Relaxed surfaces of CaSi4O9 (P321)

Miller indices refer to the conventional cell with roughly a = 10.9 Å, c = 4.5 Å. A slab's termination, or an adsorbate's site, needn't be the most stable one. Unless it was free, the lattice is the bulk crystal's, which may come from another functional.

A (11-21) slab (9 Ca, 81 O and 36 Si atoms), relaxed in r2SCAN with the first 45 atoms held:
126
Lattice="11.7224 0 0 -3.275 11.2556 0 0 0 25.326" pbc="T T F"
O 1.142 9.121 10.899
O 6.863 2.847 10.968
O 9.533 2.175 11.165
O 7.887 6.479 11.252
O 11.024 0.112 11.397
O 2.527 1.997 11.617
O 4.999 6.661 11.591
Si 5.589 5.145 11.7
O 2.309 7.068 11.681
Si 8.255 3.016 11.785
Ca 6.819 9.085 11.995
O 3.178 10.736 12.018
Ca 4.982 1.549 12.073
Si 10.76 1.568 12.102
O 9.017 4.416 12.059
Ca 0.095 5.216 12.073
Si -1.501 10.77 12.102
O 0.211 2.693 12.309
O -2.213 9.285 12.298
O 4.424 4.189 12.374
Si 3.735 7.278 12.414
Si 0.946 9.243 12.499
O 0.101 10.662 12.521
O 4.422 8.711 12.743
O 6.72 4.963 12.841
Si 8.257 5.796 12.818
O -1.891 6.598 12.841
O 7.759 2.257 13.14
O 0 8.081 13.14
O 1.211 0.572 13.22
Si 1.724 2.297 13.2
O 2.027 4.071 13.253
Si -1.62 8.126 13.314
O 7.539 7.226 13.566
O 2.13 9.136 13.603
Si 3.639 10.055 13.582
O 5.164 10.91 13.55
O 10.209 1.369 13.654
Si 3.498 4.661 13.667
O 3.462 6.319 13.73
O 3.343 2.041 13.945
Si 8.611 1.189 14.028
O 6.141 0.163 14.358
O 8.587 5.144 14.427
O -0.465 4.472 14.623
O 4.994 1.304 7.586
O 4.334 11.117 7.748
O 2.987 3.959 7.92
O 5.484 3.811 7.956
O 0.504 5.467 8.185
O 5.792 8.887 8.183
Si 6.382 0.829 8.306
O -2.652 10.175 8.288
Si 4.186 2.735 8.369
Si 5.55 10.372 8.635
O 7.276 2.132 8.706
O 7.972 7.172 8.746
O 0.973 7.975 8.664
O 10.12 0.159 8.817
Ca 9.573 2.469 8.83
Si 1.94 4.873 8.777
O -1.39 8.104 8.822
O 2.857 1.687 8.918
Ca 4.941 6.94 8.89
Si 8.773 8.635 8.89
Ca -0.024 10.138 8.923
Si -0.316 6.747 9.026
O 7.953 4.426 9.24
O 2.73 6.206 9.343
Si 6.368 3.521 9.377
O -1.655 5.737 9.524
O 0.34 1.527 9.615
O 2.518 11.146 9.569
Si 8.458 5.917 9.741
Si 8.376 11.065 9.697
O 4.89 2.631 9.88
O 1.506 3.834 10.018
O 3.305 8.58 9.972
Si 1.819 2.196 10.068
O 5.79 4.982 10.136
Si 1.839 7.602 10.093
O 7.977 9.353 10.135
O 5.016 10.41 10.23
O 0.38 6.689 10.513
Si 3.43 10.136 10.499
O -1.633 10.921 10.501
O -2.099 8.812 14.693
O 1.056 2.373 14.869
Ca 6.732 3.835 15.034
O 4.277 4.293 15.031
Si 7.285 7.438 15.181
O 6.481 8.854 15.158
Ca 0.248 0.157 15.268
Ca 1.986 7.592 15.256
O 3.919 9.305 15.321
Si 9.913 5.11 15.363
O 8.164 1.67 15.494
Si 3.429 1.811 15.583
Si 0.643 3.742 15.644
O 6.263 6.222 15.741
O 2.661 0.329 15.903
O 5.026 1.707 15.906
O 0.054 8.571 15.854
Si 5.823 0.279 15.992
O 1.778 4.865 15.96
O -1.225 6.493 15.999
Si -1.704 8.104 16.154
Si 5.276 9.2 16.209
O 10.379 1.27 16.344
O 3.475 6.371 16.372
O 8.395 7.611 16.369
O 9.364 4.022 16.465
Si 3.402 4.581 16.46
Si -0.099 10.088 16.451
O 3.028 2.942 16.709
O 1.483 10.444 16.673
Si 5.028 6.413 16.838
Si 8.56 0.838 16.941
O 5.779 10.525 16.976
Si 10.156 2.706 17.068
O -0.051 3.348 17.091
O 6.937 0.467 17.151
O -1.548 9.53 17.15
O 5.233 7.96 17.316
O 4.801 4.889 17.482
O 8.982 2.037 18.046

A (10-10) slab (6 Ca, 54 O and 24 Si atoms), relaxed in r2SCAN:
84
Lattice="4.4957 0 0 0 10.8261 0 0 0 34.0966" pbc="T T F"
O 2.882 4.907 7.354
O 2.227 2.212 8.058
O 0.661 6.735 8.144
Si 2.064 3.759 8.228
O 0.507 4.213 8.438
Si 3.995 5.561 8.374
Ca 4.07 1.18 9.08
O 2.835 10.23 9.18
O 3.064 6.616 9.313
Si 1.51 6.965 9.508
O 2.789 4.152 9.733
O 1.381 8.288 10.43
O 0.835 5.798 10.548
Si 2.164 9.793 10.524
O 0.917 10.823 10.909
Si 1.824 4.552 10.97
O 3.34 1.255 11.53
O 1.306 3.114 11.493
O 3.297 9.54 11.747
O 2.525 5.259 12.24
Si 4.396 0.027 12.313
Si 2.198 2.034 12.394
Ca 4.473 7.541 12.603
O 0.948 9.559 13.075
O 0.998 1.229 13.157
O 3.125 2.963 13.44
Si 2.788 4.556 13.708
O 3.353 0.198 13.802
O 3.978 5.602 14.054
Si 2.17 9.935 14.085
O 3.101 8.597 14.451
O 1.523 4.347 14.677
O 1.466 6.821 14.784
Ca 4.38 1.751 15.388
Si 0.51 5.524 15.465
O 1.325 10.355 15.46
Si 2.69 7.493 15.609
O 3.99 4.231 16.101
O 3.947 6.711 16.273
O 1.515 5.497 16.892
O 2.219 8.313 16.934
Si 1.749 9.877 16.981
Si 2.746 4.464 17.116
O 2.981 0.084 17.204
O 2.277 2.9 17.163
O 0.548 1.298 17.824
O 0.505 9.644 17.996
Si 1.805 2.08 18.488
Si 3.985 0.111 18.632
O 3.171 4.942 18.637
Ca 0.116 7.164 18.708
O 3.03 1.408 19.312
O 2.973 9.76 19.419
O 1.395 3.184 19.646
O 0.518 0.189 20.043
Si 2.326 4.522 20.012
O 1.142 5.611 20.295
Si 1.708 9.969 20.389
O 1.37 8.376 20.656
O 3.498 6.642 20.94
O 3.547 4.146 21.022
Ca 0.022 2.128 21.494
Si 2.297 7.447 21.703
Si 0.1 5.44 21.783
O 1.971 10.672 21.856
O 1.198 4.127 22.349
O 1.156 6.668 22.567
O 3.19 8.527 22.603
Si 2.671 9.965 23.127
O 3.579 5.41 23.187
O 3.661 0.385 23.549
Si 2.332 4.38 23.572
O 3.115 2.875 23.667
O 1.706 9.565 24.364
Si 2.986 1.552 24.589
O 1.432 1.203 24.783
O 1.66 4.817 24.917
Ca 0.425 6.593 25.016
Si 0.501 0.148 25.723
O 3.989 9.626 25.659
Si 2.431 9.172 25.868
O 3.835 1.322 25.953
O 2.269 7.625 26.039
O 1.613 10.32 26.742

A (20-21) slab (12 Ca, 108 O and 48 Si atoms), relaxed in r2SCAN with the first 74 atoms held:
168
Lattice="10.8261 0 0 -5.413 12.9903 0 0 0 29.0075" pbc="T T F"
O -2.356 6.744 11.763
Si 4.495 5.986 11.913
Ca 1.764 8.428 12.042
O 4.831 12.95 12.041
O 5.4 10.55 12.078
Si -1.051 10.766 12.271
O 0.114 6.533 12.387
Si 5.413 8.823 12.352
O 2.8 11.28 12.422
O 5.484 2.261 12.47
Si 1.975 4.668 12.534
O 5.225 4.668 12.534
O 2.938 6.016 12.461
O 2.938 3.319 12.607
O 5.484 7.075 12.599
O -2.613 11.045 12.647
Si 5.413 0.513 12.717
O 0.114 2.802 12.682
Si 4.362 11.559 12.797
Ca 1.764 0.907 13.026
O -0.582 9.375 13.027
O -0.013 11.776 12.991
Si 4.495 3.349 13.156
O 8.47 2.591 13.305
O 4.176 8.986 13.577
O 6.663 9.003 13.561
Si -0.988 3.433 13.718
O -1.311 5.036 13.822
O 4.137 0.754 13.915
Si -3.444 10.412 13.897
O 6.618 0.665 13.999
O 1.197 4.894 13.959
Si 0 6.223 14.157
Ca 7.299 6.223 14.157
O -4.208 11.782 14.314
Si 7.382 2.035 14.416
O 1.197 7.553 14.354
O 4.137 11.693 14.398
O -1.311 7.411 14.491
Si -0.988 9.014 14.595
O 4.176 3.46 14.737
O 6.663 3.444 14.753
O -2.356 9.856 15.008
Si 4.495 9.098 15.158
O -0.013 0.671 15.322
O -0.582 3.072 15.286
Ca 1.764 11.54 15.287
Si 4.362 0.888 15.516
O 0.114 9.645 15.632
Si 5.413 11.934 15.596
O 8.213 1.402 15.666
O 5.484 5.372 15.714
O 2.938 9.128 15.706
Si 1.975 7.779 15.779
O 5.225 7.779 15.779
O 5.484 10.186 15.844
O 2.8 1.167 15.891
O 0.114 5.914 15.926
O 2.938 6.43 15.852
Si 9.775 1.68 16.042
Si 5.413 3.624 15.962
O 5.4 1.897 16.236
Ca 1.764 4.019 16.271
O -0.582 12.487 16.272
Si 4.495 6.461 16.4
O -2.356 5.703 16.55
O -4.163 12.115 16.805
O 4.176 12.098 16.821
Si -0.988 6.545 16.963
Si 1.969 0.533 17.142
O -1.311 8.148 17.067
O 6.618 3.777 17.244
O 4.137 3.865 17.159
O 1.197 8.006 17.203
O 0.474 7.555 7.864
O 4.633 4.586 8.038
O 1.256 10.207 8.254
Si 1.51 8.663 8.556
O -1.079 9.503 8.584
O 5.282 7.094 8.736
O 3.008 8.17 8.701
O 5.039 1.639 8.91
Si 4.483 3.17 8.95
O 5.348 9.715 8.898
O -0.481 12.112 8.934
Ca 1.621 5.006 8.978
O 2.86 3.002 9.085
Si -0.734 7.892 9.07
O 2.702 0.481 9.188
O 0.46 3.035 9.229
O 0.293 0.434 9.321
Si 5.342 5.517 9.301
O -2.419 7.752 9.307
Si 4.534 8.446 9.341
Ca -3.382 10.104 9.369
Si -0.02 10.602 9.368
Si 1.556 1.666 9.462
Si 4.261 0.39 9.659
O -0.516 6.328 9.802
O 5.579 3.804 9.981
O 0.651 8.48 10.046
O 3.272 12.488 10.06
O 6.773 5.827 10.15
Si 9.961 0.429 10.439
O 4.083 5.736 10.377
Si 7.48 7.234 10.539
O 1.165 10.879 10.602
O 9.505 1.975 10.674
O -1.2 10.489 10.713
Si 0.021 3.079 10.941
Ca 7.354 2.806 11.009
O 4.165 8.469 11.029
O 1.356 1.848 11.068
O 1.186 4.475 11.146
O 6.711 8.559 11.063
Si 2.108 12.046 11.104
O -1.268 4.313 11.19
O 4.256 0.38 11.322
Si -0.971 5.918 11.31
O 6.78 0.429 11.548
Ca -3.623 9.258 17.13
Si 0.054 9.279 17.38
O 1.211 1.822 17.583
O 9.557 1.776 17.645
Si 7.452 5.141 17.714
O 1.188 10.566 17.816
Si -0.979 12.232 17.785
O -1.276 10.597 17.86
O 4.032 6.567 17.963
O 0.191 3.771 18.105
O 6.717 6.554 18.18
O 5.331 8.581 18.229
O -2.381 12.924 18.233
Si 4.407 12.174 18.437
O -0.546 6.085 18.532
Si 0.024 2.088 18.785
Ca 7.589 2.198 18.761
Si 4.293 4.129 18.784
O 0.021 12.857 18.866
O 8.357 4.582 18.957
Si 5.294 6.893 19.008
O 2.871 12.254 18.985
O -0.071 0.304 19.168
Si -0.764 4.436 19.233
O 2.73 4.461 19.241
Ca 1.493 6.79 19.218
O -0.199 8.939 19.197
O 5.069 10.849 19.311
Si 1.907 10.956 19.263
Si 4.488 9.286 19.399
O -3.035 9.6 19.447
O 4.758 2.69 19.457
Si -1.489 9.9 19.466
O 5.193 5.258 19.575
O 2.868 9.602 19.555
O -1.141 2.842 19.842
O 1.267 2.194 19.98
Ca -3.648 12.049 20.052
O 4.708 7.865 20.309
Si 1.861 3.613 20.374
O 0.602 4.746 20.487
O -1.325 11.159 20.5
Si -0.271 12.539 20.494
O 1.079 11.467 20.581
O 3.486 0.435 20.701
Si 4.186 1.902 20.787
O 5.617 1.042 21.229
O 3.127 3.055 21.394

A (01-11) slab (9 Ca, 81 O and 36 Si atoms), relaxed in r2SCAN with the first 44 atoms held:
126
Lattice="10.8261 0 0 5.413 10.3978 0 0 0 27.1262" pbc="T T F"
O 5.426 5.411 11.509
O 7.888 1.514 11.564
Si 6.331 2.017 11.785
O 12.102 6.758 11.926
O 9.621 6.647 11.979
O 6.724 10.293 12.003
Si 11.814 2.514 12.061
Ca 14.475 7.643 12.095
O 15.042 10.116 12.088
O 11.408 4.109 12.274
O 4.163 3.479 12.435
O 6.65 3.458 12.445
Si 10.826 7.794 12.573
O 5.601 0.972 12.801
Si 8.851 0.972 12.801
Si 5.413 4.547 13.029
O 9.576 8.863 13.167
O 12.063 8.884 13.157
O 5.995 8.233 13.328
O 9.629 2.226 13.514
Ca 9.062 4.698 13.507
Si 6.401 9.827 13.54
O 1.311 2.048 13.599
O 4.208 5.694 13.623
O 6.689 5.584 13.676
Si 11.744 10.325 13.817
O 7.888 0.43 14.038
O 10.839 6.931 14.093
Si 6.464 7.036 14.364
O 10.712 0.178 14.495
O 7.769 9.918 14.474
O 5.342 3.701 14.579
Si 8.857 8.683 14.604
Ca 3.527 1.944 14.828
Si 10.826 1.944 14.828
O 8.026 7.289 14.758
O 13.439 6.996 14.898
O 5.342 0.186 15.077
Si 3.444 5.602 15.052
O 10.712 3.709 15.16
O 2.356 4.367 15.181
Si 11.877 7.25 15.291
O 7.888 3.458 15.617
O 5.426 7.355 15.562
O 11.171 1.111 7.099
O 11.506 5.547 7.35
O 13.091 10.266 7.481
O 5.1 1.645 7.789
Ca 9.224 2.196 7.785
Ca 13.443 6.154 7.966
O 14.571 8.092 8.018
Si 6.348 0.583 8.15
O 9.292 4.229 8.082
O 6.471 8.912 8.061
Si 0.581 0.081 8.222
Si 10.39 5.309 8.441
Si 14.045 9.428 8.609
O 10.92 9.737 8.823
O 7.109 1.8 8.917
O 9.856 0.116 9.096
Si 5.52 2.655 9.091
O 9.583 6.661 9.085
O 6.056 6.557 9.232
O 6.332 4.049 9.255
O 4.005 3.412 9.439
O 12.173 7.209 9.351
Si 6.444 8.092 9.469
O 1.343 0.361 9.66
Si 11.715 8.627 9.795
O 11.075 4.831 9.921
O 13.171 9.406 10.015
Si 6.402 5.313 10.211
O 7.905 8.105 10.306
Si 8.861 6.737 10.505
O 5.375 8.723 10.533
O 5.32 1.787 10.554
Ca 8.897 10.311 10.644
Si 0.057 0.052 10.84
O 7.903 5.456 10.784
O 2.691 5.038 10.882
Si 3.438 3.591 10.951
O 10.707 8.726 11.073
O 10.684 1.728 11.192
O 2.362 2.379 11.202
Si 11.925 5.309 11.171
Si 6.289 3.897 15.889
Si 11.812 4.495 15.99
O 9.735 8.523 15.995
Ca 14.457 9.754 16.032
O 1.317 1.769 16.07
O 12.112 8.626 16.149
O 9.63 1.68 16.219
O 11.42 6.059 16.355
Si 10.866 9.737 16.499
O 3.912 5.565 16.629
O 6.385 5.32 16.675
O 5.573 2.754 16.881
Si 8.779 2.886 16.9
Si 5.219 6.543 17.051
O 6.655 0.278 17.271
O 9.626 10.386 17.395
O 12.205 4.002 17.478
O 4.383 8.092 17.461
Si 1.301 1.407 17.656
O 9.617 4.09 17.716
O 6.558 10.21 17.824
Si 6.305 1.716 17.926
Ca 9.612 6.907 17.873
O 7.777 2.386 18.113
O 2.768 1.896 18.305
O 7.77 7.839 18.331
O 11.029 2.121 18.65
Si 10.993 3.751 18.611
O 5.161 6.355 18.743
Si 3.813 0.717 18.764
Ca 2.994 4.893 18.863
Si 7.131 9.139 18.947
O 11.355 8.159 18.952
Si 4.49 7.934 19.095
O 5.236 1.478 19.184
Si 12.845 8.272 19.33
O 14.024 9.329 19.283
O 11.479 4.703 19.748
O 13.829 7.027 19.708
O 8.35 10.081 19.689
O 5.755 8.728 19.8
